Relaxed surfaces of Li2Nb3O6 (P63/mcm)

Miller indices refer to the conventional cell with roughly a = 5.0 Å, c = 10.4 Å. A slab's termination, or an adsorbate's site, needn't be the most stable one. Unless it was free, the lattice is the bulk crystal's, which may come from another functional.

A (0001) slab (4 Li, 6 Nb and 12 O atoms), relaxed in PBEsol:
22
Lattice="5.0511 0 0 -2.5255 4.3744 0 0 0 25.196" pbc="T T F"
Li 2.526 1.458 7.759
O 3.339 0.04 8.745
O 0.89 1.463 8.745
O 3.347 2.872 8.745
Nb -0.799 1.446 9.994
Nb 1.672 2.959 9.994
Nb -0.873 4.343 9.994
O 3.319 0.014 11.245
O 0.878 1.493 11.245
O 3.38 2.868 11.245
Li 2.526 1.458 12.581
Li 0 2.916 12.615
O -0.854 1.507 13.952
O 1.648 2.881 13.952
O -0.794 4.361 13.952
Nb 3.399 0.031 15.202
Nb 0.853 1.415 15.202
Nb 3.325 2.928 15.202
O -0.822 1.503 16.451
O 1.635 2.911 16.451
O -0.813 4.335 16.451
Li 0 2.916 17.437

A (0001) slab (4 Li, 6 Nb and 12 O atoms), relaxed in PBEsol with the first 11 atoms held:
22
Lattice="5.0511 0 0 -2.5255 4.3744 0 0 0 23.843" pbc="T T F"
O 1.734 0 9.892
O -0.867 1.502 9.892
O 1.658 2.872 9.892
Li 2.526 1.458 11.245
Li 0 2.916 11.245
O 3.317 0 12.598
O 0.867 1.502 12.598
O -1.658 2.872 12.598
Nb 1.65 0 13.849
Nb -0.825 1.429 13.849
Nb 1.7 2.945 13.849
O 1.703 0 7.466
O -0.851 1.474 7.466
O 1.674 2.9 7.466
Nb 3.395 0 8.619
Nb 0.828 1.435 8.619
Nb -1.697 2.94 8.619
O 3.327 0 15.187
O 0.862 1.493 15.187
O -1.664 2.882 15.187
Li 2.526 1.458 16.059
Li 0 2.916 16.059
